Relaxed structures: In0.6875Ga0.3125As0.4375P0.5625/In0.6875Al0.125Ga0.1875As0.1875P0.8125 on InP(001)

Each layer is strained to the substrate's lattice, and an alloy is one quasirandom cell.

A superlattice of the two layers (Al3As16Ga10In35P32), relaxed in r2SCAN:
96
Lattice="8.3226 0 0 0 8.3226 0 0 0 34.3581" pbc="T T T"
In 4.159 0.027 0.73
In 0.01 4.144 0.671
In 4.157 4.131 0.693
In 8.321 0.008 0.751
P 2.072 4.141 2.122
P 2.087 0.008 2.193
As 6.258 4.226 2.257
As 6.23 8.236 2.33
In 2.062 2.108 3.618
In 2.102 6.203 3.597
Ga 6.217 6.201 3.718
In 6.268 2.097 3.772
P 4.227 6.129 5.03
As 8.263 6.23 5.12
As 4.11 2.19 5.204
As 0.061 2.085 5.288
Ga 4.152 4.262 6.508
In 4.109 8.227 6.476
Ga 0.061 8.269 6.537
Ga 0.015 4.211 6.56
P 6.229 4.191 7.76
P 2.094 4.294 7.827
P 1.998 8.196 7.914
As 6.328 8.314 7.851
In 2.095 2.108 9.218
In 6.208 2.157 9.28
Ga 2.061 6.218 9.251
In 6.255 6.185 9.323
P 0.125 6.205 10.641
P 4.032 6.233 10.603
P 4.139 2.092 10.736
As 0.005 2.108 10.789
In 4.101 4.211 12.15
In 4.109 8.276 12.126
In 0.048 8.218 12.182
In 0.056 4.26 12.252
P 2.11 4.197 13.705
As 6.21 4.309 13.715
As 6.222 8.171 13.683
P 2.096 8.286 13.666
In 2.08 2.073 15.07
In 6.249 2.068 15.075
In 2.139 6.249 15.192
Ga 6.181 6.252 15.221
As 0.004 2.083 16.621
As 4.164 2.075 16.604
As 8.229 6.243 16.609
P 4.261 6.258 16.628
In 4.218 4.187 18.112
In 4.179 8.315 18.141
In 8.314 0.011 18.175
In 8.276 4.155 18.184
P 2.095 0.066 19.617
P 6.236 0.08 19.626
As 2.116 4.093 19.662
P 6.215 4.072 19.671
Ga 6.22 2.052 20.948
Al 2.109 2.011 20.977
In 6.222 6.26 21.021
In 2.11 6.303 21.085
P 8.314 2.063 22.165
P 4.178 1.966 22.273
P 8.305 6.244 22.451
P 4.191 6.346 22.548
In 8.28 4.066 23.746
Al 4.221 0.075 23.76
In 8.274 0.082 23.768
In 4.202 4.076 23.755
As 2.184 0.112 25.16
P 6.141 0.119 25.168
As 2.078 4.064 25.255
P 6.242 4.053 25.255
Ga 6.219 2.061 26.547
Ga 2.097 2.062 26.627
In 6.219 6.273 26.57
In 2.096 6.274 26.658
P 8.298 2.049 27.81
P 4.181 2.076 27.852
P 4.187 6.255 28.097
P 8.292 6.269 28.05
In 4.175 0.091 29.443
In 8.306 0.085 29.431
In 4.21 4.08 29.412
In 8.272 4.078 29.36
P 2.077 0.136 30.889
P 6.244 0.125 30.913
As 2.065 4.03 30.892
P 6.256 4.033 30.911
In 6.241 6.243 32.221
In 2.083 6.288 32.227
Al 2.072 2.032 32.306
Ga 6.252 2.072 32.269
P 4.174 2.065 33.539
P 8.31 2.053 33.558
P 0 6.261 33.654
P 4.163 6.25 33.663
